Relaxed structures from a DFT study of Ti on Mo's site beside a vacancy of Se in free-standing monolayer 2H-MoSe2

They can include metastable forms and reference structures, such as a clean host or a free molecule. Learned potentials proposed many of the starting structures, and made any amorphous part.

A slab (Mo35Se71Ti), relaxed in rev-vdW-DF2:
107
Lattice="19.8217 0 0 -9.9108 17.1661 0 0 0 19" pbc="T T F"
Se -8.189 16.119 7.745
Se 8.189 16.12 7.746
Se 3.349 1.934 7.809
Se 16.472 1.933 7.809
Se -1.696 4.81 7.822
Se 1.695 4.809 7.822
Se 6.626 1.919 7.875
Se 9.911 1.914 7.896
Se 13.196 1.919 7.875
Se 4.969 4.787 7.896
Se 8.263 4.779 7.904
Se 11.558 4.779 7.903
Se 14.852 4.787 7.896
Se -3.314 7.642 7.891
Se 0 7.627 7.89
Se 3.314 7.642 7.891
Se 6.612 7.635 7.906
Se 9.911 7.632 7.912
Se 13.21 7.635 7.906
Se -4.948 10.478 7.898
Se -1.65 10.484 7.892
Se 1.65 10.484 7.892
Se 4.948 10.478 7.899
Se 8.256 10.48 7.899
Se 11.565 10.48 7.898
Se -6.576 13.305 7.86
Se -3.292 13.338 7.882
Se 0 13.344 7.889
Se 3.292 13.338 7.882
Se 6.576 13.306 7.861
Se 9.911 13.329 7.877
Se -4.927 16.203 7.858
Se -1.642 16.21 7.88
Se 1.642 16.21 7.88
Se 4.926 16.203 7.858
Se 0 1.859 8.12
Ti 9.912 16.915 9.347
Mo 3.302 0.034 9.471
Mo 6.615 0.006 9.542
Mo 13.207 0.006 9.542
Mo 16.519 0.033 9.471
Mo 1.717 2.939 9.461
Mo 4.961 2.86 9.541
Mo 14.861 2.859 9.541
Mo 18.105 2.939 9.46
Mo 0 5.674 9.525
Mo -8.215 14.284 9.514
Mo -4.953 14.294 9.54
Mo 4.953 14.294 9.54
Mo 8.215 14.284 9.514
Mo 9.911 -0.001 9.56
Mo 8.258 2.866 9.567
Mo 11.563 2.866 9.567
Mo -3.295 5.737 9.563
Mo 3.295 5.736 9.563
Mo 6.611 5.73 9.577
Mo 9.911 5.724 9.582
Mo 13.21 5.73 9.577
Mo -4.954 8.579 9.578
Mo -1.658 8.576 9.563
Mo 1.657 8.576 9.564
Mo 4.953 8.579 9.578
Mo 8.257 8.585 9.582
Mo 11.564 8.585 9.582
Mo -6.597 11.434 9.566
Mo -3.297 11.439 9.566
Mo 0 11.437 9.564
Mo 3.297 11.439 9.567
Mo 6.597 11.434 9.567
Mo 9.911 11.44 9.561
Mo -1.651 14.304 9.557
Mo 1.651 14.304 9.557
Se -8.28 16.25 11.138
Se 8.281 16.251 11.138
Se 3.25 1.911 11.174
Se 6.598 1.904 11.226
Se 9.911 1.904 11.237
Se 13.224 1.904 11.226
Se 16.572 1.911 11.174
Se -1.634 4.733 11.215
Se 1.633 4.733 11.215
Se 4.949 4.76 11.227
Se 8.257 4.766 11.25
Se 14.872 4.76 11.227
Se -3.298 7.627 11.247
Se 0 7.589 11.211
Se 3.298 7.626 11.247
Se -4.949 10.492 11.245
Se -1.648 10.483 11.239
Se 1.648 10.483 11.239
Se 4.949 10.492 11.245
Se 8.26 10.502 11.245
Se 11.562 10.502 11.245
Se -6.602 13.356 11.223
Se -3.307 13.358 11.228
Se 0 13.352 11.231
Se 3.307 13.358 11.228
Se 6.603 13.356 11.224
Se 9.911 13.388 11.187
Se -4.987 16.234 11.178
Se -1.66 16.214 11.227
Se 1.659 16.214 11.227
Se 4.987 16.234 11.178
Se 11.564 4.766 11.25
Se 6.605 7.632 11.255
Se 9.911 7.633 11.255
Se 13.216 7.632 11.255

A slab (Mo35Se71Ti, charge -1, net moment 1 μB), relaxed in rev-vdW-DF2:
107
Lattice="19.8217 0 0 -9.9108 17.1661 0 0 0 19" pbc="T T F"
Se 0 1.892 7.831
Se 3.318 1.929 7.798
Se 16.504 1.929 7.798
Se -1.677 4.783 7.793
Se 1.676 4.783 7.793
Se -8.234 16.164 7.767
Se -4.94 16.207 7.843
Se 4.939 16.207 7.843
Se 8.233 16.165 7.767
Se 6.613 1.915 7.863
Se 9.911 1.912 7.882
Se 13.209 1.915 7.863
Se 4.961 4.778 7.87
Se 8.26 4.774 7.887
Se 11.561 4.774 7.887
Se 14.86 4.778 7.87
Se -3.309 7.634 7.867
Se 0 7.635 7.854
Se 3.309 7.634 7.867
Se 6.609 7.633 7.886
Se 9.911 7.632 7.894
Se 13.213 7.633 7.886
Se -4.951 10.484 7.879
Se -1.652 10.49 7.869
Se 1.651 10.49 7.869
Se 4.95 10.484 7.879
Se 8.256 10.487 7.883
Se 11.565 10.487 7.883
Se -6.591 13.328 7.851
Se -3.297 13.345 7.867
Se 0 13.348 7.871
Se 3.297 13.345 7.867
Se 6.591 13.328 7.851
Se 9.91 13.343 7.862
Se -1.646 16.212 7.866
Se 1.646 16.212 7.867
Mo -1.633 2.892 9.42
Mo 1.633 2.892 9.42
Ti 9.911 17.092 9.374
Mo 3.297 0.03 9.466
Mo 6.607 0.002 9.528
Mo 13.214 0.002 9.529
Mo 16.523 0.03 9.466
Mo 4.942 2.861 9.52
Mo 14.879 2.861 9.521
Mo -3.287 5.72 9.529
Mo 0 5.687 9.485
Mo 3.286 5.72 9.529
Mo -1.653 8.577 9.535
Mo 1.652 8.577 9.535
Mo -6.597 11.443 9.548
Mo -3.298 11.442 9.546
Mo 0 11.44 9.543
Mo 3.298 11.442 9.546
Mo 6.597 11.444 9.548
Mo 9.91 11.447 9.546
Mo -8.235 14.298 9.507
Mo -4.956 14.302 9.527
Mo -1.652 14.305 9.541
Mo 1.651 14.305 9.541
Mo 4.955 14.302 9.527
Mo 8.234 14.298 9.507
Mo 0 17.164 9.545
Mo 8.252 2.862 9.551
Mo 11.569 2.862 9.551
Mo 6.602 5.725 9.554
Mo 9.911 5.723 9.563
Mo 13.219 5.725 9.555
Mo -4.949 8.579 9.554
Mo 4.948 8.579 9.554
Mo 8.255 8.586 9.562
Mo 11.566 8.586 9.562
Se 3.207 1.915 11.143
Se 16.614 1.915 11.143
Se -8.298 16.273 11.129
Se 8.297 16.274 11.129
Se 6.58 1.904 11.206
Se 9.911 1.904 11.219
Se 13.241 1.904 11.206
Se -1.608 4.706 11.168
Se 1.607 4.706 11.168
Se 4.933 4.757 11.204
Se 8.251 4.765 11.228
Se 11.57 4.765 11.228
Se 14.888 4.757 11.205
Se -3.288 7.613 11.215
Se 0 7.587 11.182
Se 3.288 7.613 11.214
Se 6.599 7.63 11.23
Se 9.911 7.633 11.233
Se 13.222 7.63 11.23
Se -4.948 10.491 11.222
Se -1.648 10.481 11.214
Se 1.647 10.48 11.214
Se 4.948 10.492 11.222
Se 8.257 10.505 11.224
Se 11.564 10.505 11.224
Se -6.61 13.368 11.206
Se -3.309 13.358 11.21
Se 0 13.351 11.212
Se 3.309 13.358 11.21
Se 6.61 13.368 11.207
Se 9.911 13.388 11.184
Se -4.993 16.236 11.172
Se -1.662 16.214 11.21
Se 1.661 16.214 11.211
Se 4.992 16.235 11.172

A slab (Mo35Se71Ti, charge -2), relaxed in rev-vdW-DF2:
107
Lattice="19.8217 0 0 -9.9108 17.1661 0 0 0 19" pbc="T T F"
Se -0.001 1.9 7.725
Se -1.662 4.765 7.831
Se 1.663 4.765 7.831
Se -8.261 16.193 7.835
Se 8.261 16.193 7.836
Se 3.288 1.927 7.852
Se 6.602 1.91 7.914
Se 9.911 1.91 7.933
Se 13.219 1.91 7.915
Se 16.532 1.926 7.851
Se 4.955 4.771 7.908
Se 8.258 4.768 7.935
Se 11.564 4.767 7.935
Se 14.867 4.771 7.908
Se -3.305 7.63 7.904
Se 0 7.646 7.88
Se 3.305 7.63 7.904
Se 6.606 7.63 7.93
Se 9.911 7.629 7.939
Se 13.216 7.63 7.93
Se -4.952 10.488 7.922
Se -1.652 10.497 7.909
Se 1.652 10.497 7.909
Se 4.952 10.488 7.922
Se 8.256 10.49 7.929
Se 11.565 10.49 7.929
Se -6.598 13.342 7.901
Se 6.598 13.342 7.901
Se 9.911 13.35 7.908
Se -3.3 13.351 7.914
Se 0 13.354 7.916
Se 3.3 13.351 7.914
Se -4.95 16.211 7.892
Se -1.65 16.214 7.918
Se 1.649 16.214 7.918
Se 4.95 16.21 7.892
Ti 0 0.056 9.44
Mo -1.56 2.859 9.449
Mo 1.558 2.861 9.448
Mo 3.292 0.024 9.522
Mo 16.529 0.024 9.522
Mo 0.001 5.704 9.509
Mo 4.926 2.862 9.562
Mo 8.248 2.856 9.6
Mo 11.573 2.857 9.6
Mo 14.896 2.862 9.562
Mo -3.281 5.711 9.559
Mo 3.282 5.711 9.559
Mo 6.596 5.72 9.596
Mo 9.911 5.72 9.608
Mo 13.226 5.72 9.596
Mo -4.943 8.578 9.592
Mo -1.649 8.58 9.569
Mo 1.648 8.581 9.569
Mo 4.943 8.579 9.592
Mo 8.254 8.585 9.604
Mo 11.568 8.584 9.604
Mo -6.597 11.448 9.592
Mo -3.298 11.444 9.588
Mo 0 11.443 9.584
Mo 3.298 11.444 9.588
Mo 6.597 11.448 9.592
Mo 9.911 11.45 9.591
Mo -8.247 14.302 9.558
Mo -4.957 14.307 9.576
Mo -1.651 14.305 9.588
Mo 1.651 14.305 9.588
Mo 4.957 14.307 9.576
Mo 8.247 14.302 9.558
Mo -3.311 17.164 9.579
Mo 0 17.163 9.595
Mo 3.31 17.164 9.58
Se 3.163 1.918 11.177
Se 16.658 1.917 11.177
Se -1.581 4.686 11.193
Se 1.582 4.687 11.193
Se 4.919 4.755 11.245
Se 14.903 4.755 11.245
Se -3.278 7.603 11.247
Se 0 7.59 11.216
Se 3.279 7.603 11.247
Se 9.911 13.385 11.237
Se -4.999 16.235 11.228
Se 4.998 16.235 11.227
Se -8.315 16.288 11.177
Se 8.315 16.287 11.176
Se 6.563 1.904 11.252
Se 9.911 1.904 11.267
Se 13.258 1.904 11.252
Se 8.246 4.763 11.271
Se 11.576 4.763 11.271
Se 6.593 7.627 11.269
Se 9.911 7.633 11.275
Se 13.229 7.627 11.269
Se -4.947 10.49 11.262
Se -1.647 10.479 11.252
Se 1.647 10.48 11.252
Se 4.947 10.49 11.262
Se 8.256 10.505 11.266
Se 11.566 10.505 11.266
Se 0 13.35 11.258
Se -6.615 13.374 11.252
Se -3.311 13.358 11.255
Se 3.31 13.358 11.255
Se 6.615 13.373 11.252
Se -1.665 16.214 11.259
Se 1.664 16.214 11.259
